Relaxed structures from a DFT study of these cases:
- solid Ga(C9H15N2)(Me)2 (C9H15N2 has SMILES CC(C)(C)NCc1ccc[n-]1); molecular crystal, 4 formula units per primitive cell, hypothetical packing copied from the Al analogue
- gaseous Ga(C9H15N2)(Me)2 (C9H15N2 has SMILES CC(C)(C)NCc1ccc[n-]1); 4 formula units per primitive cell, hypothetical packing copied from the Al analogue

They can include metastable forms, forms that only their symmetry keeps from distorting, and reference structures, such as a clean host or a free molecule. Many lattices were held, and may come from another functional.

The crystal (GaC11H21N2), relaxed in rev-vdW-DF2 with the lattice free:
{"group": "P2_1/c", "cell": {"a": 8.073, "b": 12.716, "c": 13.584, "beta": 114.65}, "sites": [["C", "4e", 0.0309, 0.0352, 0.8548], ["C", "4e", 0.0318, 0.1199, 0.9316], ["C", "4e", 0.0323, 0.1542, 0.2755], ["C", "4e", 0.0934, 0.7495, 0.0146], ["C", "4e", 0.0938, 0.2429, 0.547], ["C", "4e", 0.1747, 0.1728, 0.0132], ["C", "4e", 0.1874, 0.0747, 0.3012], ["C", "4e", 0.1997, 0.0047, 0.3957], ["C", "4e", 0.3682, 0.1328, 0.331], ["C", "4e", 0.3951, 0.7069, 0.8334], ["C", "4e", 0.4689, 0.053, 0.8327], ["Ga", "4e", 0.3425, 0.6119, 0.7088], ["H", "4e", 0.0101, 0.1989, 0.2016], ["H", "4e", 0.0672, 0.2091, 0.3437], ["H", "4e", 0.0696, 0.068, 0.7921], ["H", "4e", 0.079, 0.546, 0.8744], ["H", "4e", 0.0965, 0.6154, 0.236], ["H", "4e", 0.1299, 0.5273, 0.3969], ["H", "4e", 0.1644, 0.1849, 0.6097], ["H", "4e", 0.1711, 0.0612, 0.1461], ["H", "4e", 0.2029, 0.7009, 0.0124], ["H", "4e", 0.2059, 0.0559, 0.4627], ["H", "4e", 0.2765, 0.7159, 0.8527], ["H", "4e", 0.3193, 0.1559, 0.0408], ["H", "4e", 0.3219, 0.5452, 0.9247], ["H", "4e", 0.362, 0.1841, 0.2642], ["H", "4e", 0.3682, 0.0057, 0.7668], ["H", "4e", 0.3954, 0.118, 0.8507], ["H", "4e", 0.397, 0.1823, 0.4029], ["H", "4e", 0.4276, 0.7148, 0.3115], ["H", "4e", 0.4715, 0.5033, 0.5944], ["H", "4e", 0.4826, 0.0773, 0.35], ["H", "4e", 0.4876, 0.1804, 0.5936], ["N", "4e", 0.1304, 0.6668, 0.5845], ["N", "4e", 0.1569, 0.0094, 0.2013]]}

A free molecule (11 C, 1 Ga, 21 H and 2 N atoms), relaxed in rev-vdW-DF2:
35
pbc="F F F"
H 3.07 3.166 -2.98
H 0.973 3.954 -1.42
H 3.113 0.445 -2.872
H -3.256 -0.98 1.406
H -2.34 -1.223 -0.102
H -3.004 0.385 0.301
H -2.257 0.491 3.286
H -1.94 1.792 2.122
H -0.605 1.128 3.107
H -0.557 -2.265 1.413
H -1.421 -1.825 2.907
H 0.253 -1.273 2.655
H -1.379 1.273 -0.873
H -0.715 2.38 0.358
H -1.3 -1.229 -2.34
H -1.028 -2.77 -1.47
H -0.029 -2.346 -2.875
H 3.085 -2.182 -0.551
H 1.936 -2.845 0.633
H 2.693 -1.249 0.905
H 0.637 0.532 1.125
C 2.383 2.522 -2.437
C 1.294 2.935 -1.621
C 2.416 1.134 -2.4
C 0.709 1.773 -1.135
N 1.391 0.674 -1.611
C -2.533 -0.517 0.717
C -1.526 0.871 2.557
C -0.709 -1.464 2.151
C -0.481 1.508 -0.275
C -1.25 -0.194 1.487
C -0.533 -1.934 -1.987
C 2.269 -1.92 0.141
N -0.178 0.288 0.543
Ga 0.818 -1.034 -0.864
